Relaxed structures from a DFT study of these cases:
- Si on Zn's site with added H near the interface of amorphous HfO2 on amorphous InGaZn4O7
- Si on Zn's site near the interface of amorphous HfO2 on amorphous InGaZn4O7

They can include metastable forms and reference structures, such as a clean host or a free molecule. Learned potentials proposed many of the starting structures, and made any amorphous part.

A periodic cell (Ga11HHf40In11O157SiZn43, charge +3), relaxed in r2SCAN:
264
Lattice="11 0 0 0 11 0 0 0 26.5684" pbc="T T T"
O 4.39 8.606 0.121
O 2.943 6.472 0.638
O 10.955 7.115 0.557
In 1.519 2.507 0.833
O 6.774 8.968 0.909
O 9.716 9.494 0.891
Zn 0.156 10.79 1.032
Zn 7.319 7.101 1.091
O 6.157 5.542 1.313
Zn 5.893 1.788 1.437
Zn 2.829 8.37 1.388
O 1.317 4.466 1.465
O 1.841 9.96 1.525
O 5.163 10.972 1.539
In 7.985 10.517 1.57
Zn 4.402 6.009 1.938
O 10.879 1.573 2.008
Zn 3.321 0.042 2.167
Zn 10.16 7.927 2.165
O 7.805 1.438 2.304
O 2.627 1.847 2.488
Zn 5.529 9.149 2.475
O 5.424 3.215 2.634
O 8.908 4.131 2.626
Ga 9.313 2.368 2.712
Zn 6.936 4.357 2.657
O 8.416 7.234 2.77
O 4.225 7.815 2.832
Zn 1.465 5.159 3.216
O 3.444 5.427 3.605
O 7.024 9.949 3.59
Zn 0.982 1.828 3.721
In 3.725 3.211 3.731
O 0.102 6.485 3.662
O 10.222 9.152 3.925
O 3.966 10.584 4.049
In 9.062 5.675 4.087
Zn 8.158 8.603 4.345
Zn 5.773 0.211 4.407
O 9.948 1.893 4.472
O 1.712 3.51 4.453
Ga 3.635 7.089 4.512
O 7.114 4.856 4.601
O 2.173 8.338 4.599
Zn 10.081 10.956 4.598
Ga 0.386 7.938 4.762
O 1.214 0.271 5.147
O 5.006 2.043 5.051
Ga 2.699 10.027 5.178
Zn 6.34 3.352 5.414
O 8.245 7.177 5.653
O 5.008 7.385 5.699
Zn 1.027 4.621 5.926
O 10.035 4.928 5.875
Zn 6.496 6.154 5.98
Zn 9.526 3.033 6.058
O 8.887 10.539 6.072
O 2.3 6.04 6.294
O 5.99 10.849 6.469
O 0.053 7.939 6.58
Ga 1.107 1.266 6.719
Zn 5.325 8.976 6.748
Zn 4.604 1.295 6.755
O 7.736 2.449 6.754
O 5.383 4.547 6.855
O 3.273 9.476 6.894
Ga 7.667 0.552 6.962
O 0.377 2.913 6.966
Zn 10.09 9.566 7.178
In 9.449 6.51 7.278
Zn 3.724 5.318 7.386
O 2.807 1.108 7.457
Zn 1.997 7.618 7.498
O 0.155 0.148 7.887
O 7.698 5.491 8.055
In 6.609 3.665 8.361
O 6.275 8.303 8.372
O 5.228 2.052 8.482
Ga 2.687 10.405 8.485
O 9.217 8.406 8.588
Zn 0.577 3.825 8.723
O 7.813 0.29 8.798
O 10.77 5.642 8.78
O 3.502 6.818 8.782
O 2.532 4.1 8.901
O 1.573 8.954 8.921
Zn 3.32 2.357 9.191
Zn 5.77 0.537 9.478
Zn 4.537 8.281 9.494
Ga 0.365 0.839 9.591
In 6.736 6.456 9.609
O 4.269 10.221 9.57
In 7.515 9.343 9.794
O 2.184 0.718 9.924
O 10.676 2.477 9.877
In 10.744 8.784 9.909
O 5.326 4.942 10.07
O 7.359 3.212 10.408
In 3.272 5.456 10.376
Zn 8.114 1.436 10.489
Ga 10.317 5.866 10.5
O 8.5 6.166 10.89
O 5.99 7.958 10.899
O 10.873 10.625 10.874
O 6.806 0.027 11.079
O 4.049 2.236 11.059
O 0.674 7.241 11.076
O 8.902 8.892 11.349
Zn 5.576 3.425 11.366
In 3.594 0.107 11.503
H 1.059 10.036 11.536
Zn 8.424 4.316 11.642
O 10.504 4.542 11.73
O 3.413 7.385 11.691
Zn 10.734 2.578 11.829
O 1.872 9.529 11.94
Si 1.894 7.87 12.03
O 2.381 4.756 12.179
Zn 9.413 10.571 12.216
O 9.055 1.531 12.259
Zn 2.711 2.698 12.444
Zn 8.274 7.441 12.532
Ga 5.105 8.021 12.624
O 4.793 9.834 12.636
Zn 6.473 10.813 12.996
O 0.99 1.864 13.072
Zn 0.588 5.428 13.141
O 5.167 4.034 13.185
O 3.702 0.999 13.444
O 6.518 7.028 13.385
O 8.221 4.092 13.531
O 1.488 7.338 13.509
O 6.562 1.635 13.805
Zn 3.548 5.003 13.797
O 9.62 6.665 13.768
Ga 8.298 2.265 13.888
O 10.243 9.984 13.856
Zn 0.899 0.072 14.023
Zn 6.52 5.09 13.972
O 7.286 9.565 14.242
O 2.953 3.197 14.43
Zn 10.686 8.152 14.38
O 4.493 8.191 14.579
Zn 4.03 10.324 14.588
Hf 4.834 2.255 14.714
O 10.968 4.362 14.66
O 2.125 9.816 14.934
Hf 1.146 2.803 15.104
O 9.373 1.504 15.163
Hf 9.271 5.309 15.345
O 3.029 5.818 15.437
Hf 2.571 7.791 15.443
Hf 8.808 10.277 15.439
Hf 6.542 7.855 15.523
O 7.273 5.906 15.589
O 0.976 0.996 15.802
O 4.773 0.692 16.003
O 5.096 3.815 16.014
O 0.64 7.638 16.013
O 8.514 8.303 16.104
O 8.236 3.745 16.163
O 7.595 0.428 16.555
O 10.427 9.862 16.563
O 1.863 3.429 16.861
O 5.347 6.588 16.958
O 5.881 9.12 16.964
Hf 1.41 10.367 17.023
O 9.767 5.987 17.129
O 2.94 8.82 17.138
Hf 8.786 2.077 17.217
Hf 3.402 4.755 17.195
Hf 6.623 4.697 17.368
Hf 10.246 7.948 17.531
Hf 5.863 0.098 17.681
O 10.236 3.48 18.06
O 2.052 0.783 18.198
Hf 4.512 7.941 18.195
O 10.2 0.95 18.257
O 7.261 2.855 18.279
O 3.002 6.336 18.37
O 4.908 4.305 18.496
Hf 0.914 2.354 18.561
O 0.564 9.269 18.628
O 7.659 5.804 18.71
O 8.848 8.656 18.904
O 4.723 9.917 18.946
O 7.468 0.284 19.019
O 5.116 1.528 19.201
O 2.307 3.879 19.235
Hf 9.546 5.122 19.195
O 0.198 6.716 19.195
Hf 9.312 10.624 19.607
O 5.634 7.445 19.826
Hf 4.185 3.28 20.106
Hf 1.771 5.687 20.163
Hf 7.184 2.016 20.316
Hf 7.671 7.727 20.298
O 8.627 3.645 20.368
O 0.587 2.045 20.52
Hf 1.129 8.882 20.49
Hf 4.37 0.019 20.562
O 2.41 10.397 20.638
O 2.69 7.57 20.728
O 8.956 1.154 20.838
O 10.906 4.687 20.771
O 8.941 6.404 20.935
O 10.844 10.386 21.04
O 5.898 3.452 21.107
O 3.347 1.734 21.165
O 3.539 4.986 21.242
O 8.326 9.533 21.264
O 6.156 0.559 21.449
Hf 9.961 2.774 21.606
Hf 4.692 7.372 21.692
Hf 1.584 0.837 21.881
O 4.726 9.454 21.853
O 10.954 7.947 22.035
O 6.713 7.988 22.161
O 1.38 5.879 22.345
Hf 10.16 5.923 22.514
O 7.862 2.562 22.669
O 5.745 5.893 22.653
Hf 6.592 10.043 22.71
O 1.664 3.117 22.888
Hf 9.925 9.873 22.884
O 10.818 1.149 22.979
Hf 6.519 4.075 22.991
O 1.504 9.701 22.984
O 10.276 3.958 23.243
Hf 2.872 4.566 23.163
O 3.591 7.356 23.382
O 8.257 5.487 23.459
Hf 1.55 7.67 23.455
O 8.289 10.887 23.547
O 4.597 3.465 23.624
O 2.462 0.916 23.756
O 8.866 8.249 23.764
Hf 7.104 7.091 24.104
O 5.715 0.602 24.239
Hf 0.463 2.481 24.529
O 10.956 6.727 24.483
O 6.071 8.909 24.499
Hf 7.743 1.495 24.655
O 2.438 5.688 24.822
O 10.744 9.722 24.794
Hf 4.07 1.861 24.866
Zn 9.093 4.159 24.94
O 7.15 3.562 24.98
Hf 1.831 10.424 24.988
O 9.513 2.097 25.158
O 5.602 6.114 25.258
O 2.126 8.415 25.277
O 2.364 2.944 25.51
Hf 3.911 7.151 25.46
Hf 9.852 8.104 25.654
O 3.646 0.026 25.807
O 10.944 4.123 25.76
O 8.187 7.012 25.911
O 0.833 0.897 26.041
Hf 5.547 10.181 26.066
O 7.267 0.392 26.317
Zn 5.881 4.393 26.269
O 5.06 2.613 26.417
Hf 1.086 5.642 26.401

A periodic cell (Ga11HHf40In11O157SiZn43, charge +3), relaxed in r2SCAN:
264
Lattice="11 0 0 0 11 0 0 0 26.5684" pbc="T T T"
O 4.396 8.625 0.146
O 10.954 7.119 0.543
O 2.959 6.488 0.665
In 1.504 2.507 0.858
O 6.795 8.983 0.905
O 9.732 9.502 0.866
Zn 7.347 7.121 1.107
Zn 0.177 10.786 1.055
O 6.19 5.554 1.302
Zn 5.923 1.805 1.429
Zn 2.858 8.379 1.427
O 1.309 4.47 1.489
O 1.87 9.972 1.529
O 5.178 10.994 1.523
In 8.011 10.53 1.567
Zn 4.441 6.018 1.943
O 10.898 1.566 2.03
Zn 3.341 0.065 2.168
Zn 10.188 7.945 2.159
O 7.832 1.455 2.302
O 2.656 1.869 2.494
Zn 5.56 9.18 2.483
O 5.462 3.232 2.628
O 8.963 4.142 2.618
Zn 6.987 4.37 2.638
Ga 9.339 2.374 2.738
O 8.451 7.258 2.781
O 4.285 7.821 2.857
Zn 1.498 5.172 3.232
O 3.478 5.44 3.604
O 0.149 6.527 3.641
O 7.067 9.97 3.581
Zn 1.015 1.858 3.73
In 3.767 3.222 3.739
O 10.265 9.197 3.906
O 4.024 10.588 4.023
In 9.127 5.696 4.08
Zn 5.816 0.249 4.392
Zn 8.231 8.662 4.377
O 9.985 1.913 4.496
O 1.759 3.534 4.47
Ga 3.632 7.112 4.506
O 7.179 4.875 4.568
O 2.206 8.394 4.558
Ga 0.423 7.982 4.746
Zn 10.133 10.977 4.661
O 1.294 0.325 5.126
O 5.044 2.072 5.07
Ga 2.755 10.065 5.169
Zn 6.41 3.368 5.4
O 8.305 7.212 5.671
O 4.977 7.311 5.801
O 10.097 4.976 5.876
Zn 1.107 4.667 5.956
Zn 6.626 6.178 5.955
Zn 9.583 3.08 6.075
O 8.922 10.483 6.094
O 2.353 6.134 6.247
O 6.018 10.843 6.41
O 0.096 7.976 6.558
Ga 1.204 1.347 6.683
O 7.786 2.452 6.725
Zn 4.681 1.309 6.793
O 5.513 4.6 6.825
Zn 5.369 8.994 6.767
Ga 7.691 0.543 6.933
O 3.307 9.512 6.888
O 0.449 2.979 6.961
Zn 4.041 5.752 7.108
In 9.525 6.563 7.314
Zn 10.177 9.603 7.281
O 2.866 1.145 7.495
Zn 1.978 7.684 7.492
O 0.194 0.253 7.789
O 7.798 5.491 8.099
In 6.659 3.665 8.364
O 6.398 8.339 8.371
O 5.276 2.061 8.505
Ga 2.679 10.445 8.484
Zn 0.601 3.866 8.733
O 3.62 6.938 8.695
O 9.399 8.416 8.695
O 7.748 0.308 8.752
O 10.808 5.658 8.794
O 1.544 9.02 8.887
O 2.5 4.036 9.047
Zn 3.35 2.335 9.23
Ga 0.27 0.948 9.501
Zn 4.683 8.375 9.468
In 6.859 6.468 9.638
O 4.249 10.263 9.589
Zn 5.776 0.616 9.678
In 7.712 9.382 9.759
O 10.584 2.591 9.868
O 2.047 0.701 9.957
O 5.441 4.916 10.056
In 3.42 5.504 10.189
In 10.89 8.934 10.154
Zn 8.344 1.383 10.383
O 7.379 3.104 10.387
O 10.167 10.868 10.45
Ga 10.415 5.863 10.534
O 6.027 7.909 10.9
O 4.165 2.005 11.046
O 8.596 6.046 10.979
O 0.745 7.185 11.064
O 6.989 10.976 11.111
Zn 5.579 3.341 11.344
O 8.974 8.798 11.44
In 3.382 10.891 11.519
Zn 8.337 4.224 11.626
Zn 10.712 2.623 11.832
H 1.62 4.589 11.832
O 10.908 4.618 11.803
O 3.425 7.254 11.753
O 1.768 9.44 11.919
O 2.602 4.546 11.971
Si 1.912 7.835 12.072
Zn 9.326 10.607 12.216
O 9.058 1.627 12.317
Zn 2.803 2.483 12.42
Zn 8.26 7.41 12.573
Ga 5.101 7.965 12.601
O 4.795 9.775 12.589
O 1.001 1.828 13.001
Zn 6.435 10.804 12.966
O 5.154 4.007 13.158
Zn 0.196 5.674 13.41
O 6.502 7.003 13.41
O 3.652 0.882 13.474
O 8.225 4.118 13.525
O 1.458 7.268 13.544
O 6.538 1.623 13.834
Zn 3.536 4.944 13.783
O 10.19 10.039 13.829
Ga 8.277 2.289 13.916
O 9.577 6.712 13.918
Zn 0.953 10.985 13.891
Zn 6.509 5.065 13.971
O 7.23 9.562 14.263
O 2.914 3.153 14.371
Zn 10.67 8.267 14.473
O 4.46 8.176 14.613
Zn 4.022 10.23 14.599
Hf 4.792 2.193 14.723
O 10.851 4.323 14.77
O 2.082 9.722 14.928
Hf 1.087 2.754 15.035
O 9.338 1.529 15.214
O 2.996 5.763 15.403
Hf 8.753 10.289 15.419
Hf 9.216 5.323 15.518
Hf 2.53 7.739 15.497
Hf 6.493 7.848 15.543
O 7.224 5.892 15.624
O 0.989 0.939 15.693
O 4.73 0.653 16.023
O 5.031 3.765 16.01
O 0.595 7.537 16.044
O 8.478 8.306 16.123
O 8.171 3.744 16.206
O 7.538 0.422 16.539
O 10.43 9.814 16.457
O 1.785 3.389 16.81
O 5.293 6.582 16.97
O 5.83 9.103 16.981
Hf 1.381 10.402 17
Hf 8.725 2.05 17.248
Hf 3.335 4.69 17.168
O 2.859 8.822 17.191
O 9.74 6.012 17.291
Hf 6.541 4.678 17.396
Hf 10.216 8.004 17.559
Hf 5.834 0.081 17.694
O 10.164 3.474 18.097
O 2.026 0.833 18.151
O 10.19 0.945 18.202
Hf 4.456 7.923 18.222
O 7.211 2.862 18.317
O 2.945 6.303 18.3
O 4.836 4.269 18.492
Hf 0.872 2.377 18.557
O 0.383 9.457 18.638
O 7.561 5.763 18.746
O 8.779 8.675 18.886
O 7.492 0.307 18.99
O 4.711 9.895 18.961
O 5.083 1.5 19.209
O 2.279 3.873 19.2
Hf 9.427 5.075 19.257
O 0.33 6.979 19.315
Hf 9.353 10.617 19.591
O 5.624 7.455 19.829
Hf 4.148 3.248 20.116
Hf 1.792 5.709 20.134
Hf 7.161 1.985 20.335
Hf 7.644 7.76 20.315
O 8.579 3.643 20.416
Hf 1.072 8.798 20.416
O 0.587 2.035 20.525
O 2.751 7.594 20.636
O 2.376 10.353 20.561
Hf 4.328 10.989 20.563
O 10.902 4.722 20.719
O 8.968 1.153 20.814
O 8.947 6.437 20.912
O 5.862 3.428 21.107
O 10.857 10.368 21.059
O 3.309 1.696 21.182
O 3.537 5.005 21.194
O 8.336 9.537 21.257
O 6.137 0.533 21.435
Hf 9.969 2.753 21.616
Hf 4.676 7.396 21.688
Hf 1.56 0.748 21.857
O 4.681 9.465 21.896
O 10.937 7.995 22.063
O 6.691 8.017 22.169
O 1.383 5.949 22.311
Hf 10.173 5.938 22.501
O 5.733 5.896 22.633
O 7.84 2.538 22.659
Hf 6.547 10.068 22.753
O 10.812 1.18 22.948
Hf 9.877 9.872 22.868
O 1.705 3.255 22.952
Hf 6.526 4.083 22.973
O 1.609 9.732 22.989
O 10.279 3.978 23.213
Hf 2.929 4.679 23.158
O 8.252 5.505 23.424
O 3.554 7.293 23.366
Hf 1.525 7.718 23.474
O 8.267 10.896 23.55
O 4.608 3.493 23.63
O 2.363 1.001 23.779
O 8.83 8.268 23.771
Hf 7.092 7.09 24.103
O 5.715 0.593 24.228
Hf 0.526 2.486 24.511
O 10.938 6.731 24.466
O 6.029 8.895 24.514
Hf 7.752 1.518 24.661
O 10.771 9.685 24.739
Hf 4.058 1.898 24.865
Zn 9.126 4.159 24.923
O 2.438 5.697 24.862
O 7.177 3.589 24.962
Hf 1.838 10.446 24.998
O 9.536 2.106 25.113
O 5.586 6.118 25.248
O 2.144 8.431 25.286
Hf 3.906 7.176 25.475
O 2.392 2.934 25.583
Hf 9.843 8.104 25.647
O 10.972 4.119 25.747
O 3.654 0.041 25.776
O 8.183 7.003 25.905
O 0.82 0.892 26.051
Hf 5.551 10.196 26.074
O 7.279 0.405 26.315
Zn 5.904 4.409 26.257
O 5.108 2.614 26.389
Hf 1.094 5.636 26.427

A periodic cell (Ga11HHf40In11O157SiZn43, charge +3), relaxed in r2SCAN:
264
Lattice="11 0 0 0 11 0 0 0 26.5684" pbc="T T T"
O 4.397 8.61 0.117
O 2.949 6.48 0.639
O 10.955 7.117 0.553
In 1.543 2.504 0.825
O 6.796 8.969 0.904
O 9.734 9.503 0.878
Zn 0.183 10.787 1.046
Zn 7.344 7.103 1.106
O 6.188 5.537 1.327
Zn 5.934 1.77 1.389
Zn 2.844 8.38 1.387
O 1.32 4.463 1.452
O 5.177 10.962 1.543
O 1.854 9.962 1.583
In 8.006 10.519 1.569
Zn 4.431 6.037 1.92
O 10.916 1.572 2.029
Zn 3.345 0.048 2.179
Zn 10.166 7.942 2.152
O 7.85 1.429 2.333
O 2.676 1.868 2.471
Zn 5.565 9.149 2.482
O 5.492 3.162 2.635
O 8.952 4.12 2.659
Zn 6.978 4.332 2.651
Ga 9.354 2.354 2.751
O 8.443 7.244 2.806
O 4.247 7.827 2.831
Zn 1.511 5.156 3.191
O 3.491 5.427 3.592
O 7.058 9.948 3.592
Zn 1.04 1.836 3.706
In 3.791 3.21 3.723
O 0.154 6.491 3.659
O 10.256 9.18 3.909
In 9.12 5.679 4.091
O 4.006 10.658 4.074
Zn 5.823 0.249 4.387
O 1.772 3.52 4.443
Zn 8.23 8.656 4.403
O 9.998 1.902 4.518
Ga 3.639 7.088 4.508
O 7.145 4.874 4.587
O 2.216 8.369 4.581
Ga 0.431 7.976 4.719
Zn 10.144 10.965 4.671
O 1.288 0.306 5.119
O 5.066 2.144 5.133
Ga 2.751 10.045 5.187
Zn 6.444 3.398 5.515
O 8.281 7.179 5.708
O 5.019 7.433 5.671
Zn 6.514 6.254 5.826
Zn 1.131 4.67 5.909
O 10.107 4.974 5.897
Zn 9.625 3.06 6.104
O 8.923 10.438 6.093
O 2.444 6.061 6.3
O 6.016 10.826 6.413
O 0.131 7.966 6.54
Ga 1.211 1.351 6.662
Zn 4.675 1.269 6.787
O 7.823 2.421 6.786
Zn 5.346 8.982 6.773
Ga 7.7 0.49 6.948
O 3.271 9.469 6.92
O 0.501 3.002 6.956
O 5.695 4.773 7.062
In 9.596 6.6 7.271
Zn 10.205 9.591 7.297
Zn 3.87 5.367 7.447
O 2.867 1.119 7.478
Zn 2.054 7.656 7.488
O 0.182 0.26 7.755
O 6.342 8.205 8.351
O 5.288 2.017 8.512
In 6.747 3.553 8.464
O 8.239 5.255 8.533
Ga 2.628 10.419 8.504
Zn 0.776 3.936 8.712
O 9.368 8.387 8.678
O 7.707 0.21 8.761
O 2.713 4.12 8.829
O 10.967 5.777 8.909
O 3.546 6.853 8.858
O 1.466 8.988 8.872
Zn 3.359 2.315 9.185
Ga 0.255 0.951 9.469
Zn 4.575 8.348 9.532
Zn 5.778 0.492 9.587
In 6.619 6.415 9.565
O 4.21 10.246 9.59
O 10.758 2.653 9.79
In 7.65 9.27 9.814
O 2.031 0.682 9.917
Ga 9.55 5.345 9.983
O 5.356 4.842 10.085
H 0.866 6.604 10.202
In 10.827 8.914 10.176
In 3.346 5.416 10.416
O 10.135 10.901 10.435
Zn 8.254 1.275 10.486
O 7.354 3.036 10.478
O 6.015 7.999 10.889
O 8.156 6.076 11.009
O 0.852 7.14 11.044
O 3.998 2.133 11.05
O 6.917 10.915 11.105
Zn 5.541 3.289 11.396
O 9.016 8.788 11.449
O 10.187 4.523 11.545
In 3.357 10.999 11.54
Zn 10.659 2.623 11.777
Zn 8.173 4.24 11.825
O 3.511 7.301 11.785
O 1.771 9.459 11.829
O 2.256 4.706 12.081
Si 2.013 7.887 12.066
Zn 9.39 10.584 12.259
O 9.031 1.569 12.352
Zn 2.645 2.674 12.396
Zn 8.254 7.358 12.559
Ga 5.146 8.043 12.63
O 4.755 9.842 12.606
Zn 0.262 5.479 12.919
O 0.93 1.852 12.993
Zn 6.426 10.815 12.987
O 5.063 4.041 13.143
O 6.487 7.017 13.433
O 3.6 0.96 13.46
O 1.48 7.334 13.493
O 8.09 4.083 13.686
Zn 3.378 5.007 13.714
O 6.489 1.642 13.786
O 9.654 6.633 13.757
Zn 0.944 0.044 13.925
O 10.236 9.999 13.867
Ga 8.244 2.244 13.954
Zn 6.352 5.066 14.095
O 7.26 9.579 14.249
Zn 10.707 8.159 14.343
O 2.879 3.197 14.391
O 10.876 4.328 14.533
O 4.49 8.239 14.615
Zn 4.026 10.305 14.599
Hf 4.75 2.248 14.691
O 2.107 9.792 14.909
Hf 1.064 2.791 15.045
O 9.351 1.529 15.228
Hf 9.242 5.281 15.363
O 3.03 5.817 15.406
Hf 2.557 7.785 15.433
Hf 8.793 10.286 15.437
Hf 6.527 7.868 15.533
O 7.264 5.919 15.619
O 0.971 0.973 15.727
O 4.733 0.706 16.01
O 5.088 3.828 15.967
O 0.623 7.657 16.01
O 8.508 8.307 16.097
O 8.22 3.758 16.251
O 7.546 0.438 16.529
O 10.399 9.875 16.569
O 1.784 3.447 16.809
O 5.331 6.601 16.964
O 5.87 9.131 16.98
Hf 1.387 10.373 16.981
O 9.769 5.983 17.137
O 2.92 8.828 17.132
Hf 3.36 4.744 17.155
Hf 8.736 2.061 17.276
Hf 6.604 4.72 17.394
Hf 10.23 7.957 17.519
Hf 5.838 0.109 17.67
O 10.205 3.477 18.101
O 2.035 0.795 18.151
Hf 4.485 7.95 18.191
O 10.2 0.952 18.253
O 7.228 2.897 18.335
O 2.969 6.325 18.333
Hf 0.901 2.36 18.538
O 4.869 4.297 18.464
O 0.54 9.285 18.618
O 7.647 5.838 18.731
O 8.828 8.671 18.898
O 7.494 0.349 18.981
O 4.718 9.92 18.953
O 5.098 1.525 19.2
O 2.297 3.874 19.2
Hf 9.538 5.132 19.2
O 0.193 6.738 19.205
Hf 9.314 10.63 19.601
O 5.617 7.446 19.821
Hf 4.172 3.274 20.086
Hf 1.773 5.691 20.135
Hf 7.182 2.033 20.339
Hf 7.659 7.722 20.28
O 8.617 3.673 20.406
O 0.595 2.045 20.509
Hf 1.119 8.876 20.465
Hf 4.362 0.021 20.561
O 2.401 10.396 20.616
O 2.698 7.574 20.69
O 8.963 1.167 20.837
O 10.912 4.692 20.762
O 8.945 6.421 20.936
O 10.844 10.387 21.035
O 5.875 3.464 21.103
O 3.338 1.735 21.163
O 3.521 4.978 21.223
O 8.317 9.545 21.259
O 6.157 0.552 21.437
Hf 9.982 2.781 21.591
Hf 4.686 7.386 21.686
Hf 1.58 0.828 21.869
O 4.718 9.461 21.862
O 10.949 7.963 22.037
O 6.71 7.988 22.152
O 1.377 5.899 22.335
Hf 10.161 5.928 22.504
O 7.825 2.55 22.67
O 5.726 5.902 22.657
Hf 6.595 10.04 22.701
O 1.651 3.133 22.885
Hf 9.916 9.88 22.872
O 10.818 1.15 22.974
Hf 6.506 4.084 22.985
O 1.524 9.711 22.975
Hf 2.864 4.578 23.148
O 10.265 3.96 23.235
O 3.577 7.363 23.375
O 8.248 5.493 23.451
Hf 1.54 7.684 23.454
O 4.587 3.473 23.621
O 8.283 10.886 23.555
O 2.463 0.93 23.747
O 8.857 8.256 23.763
Hf 7.101 7.095 24.102
O 5.712 0.607 24.244
Hf 0.457 2.487 24.523
O 10.952 6.73 24.48
O 6.071 8.914 24.496
Hf 7.736 1.507 24.644
O 2.437 5.692 24.819
O 10.751 9.717 24.773
Hf 4.068 1.868 24.858
Zn 9.088 4.169 24.931
O 7.145 3.572 24.978
Hf 1.833 10.434 24.971
O 9.508 2.102 25.15
O 5.601 6.123 25.266
O 2.125 8.426 25.279
O 2.357 2.947 25.503
Hf 3.907 7.159 25.452
Hf 9.852 8.107 25.644
O 10.937 4.133 25.75
O 3.644 0.031 25.808
O 8.191 7.011 25.912
O 0.834 0.894 26.043
Hf 5.547 10.185 26.063
O 7.247 0.431 26.34
Zn 5.881 4.402 26.269
O 5.047 2.629 26.415
Hf 1.085 5.644 26.393
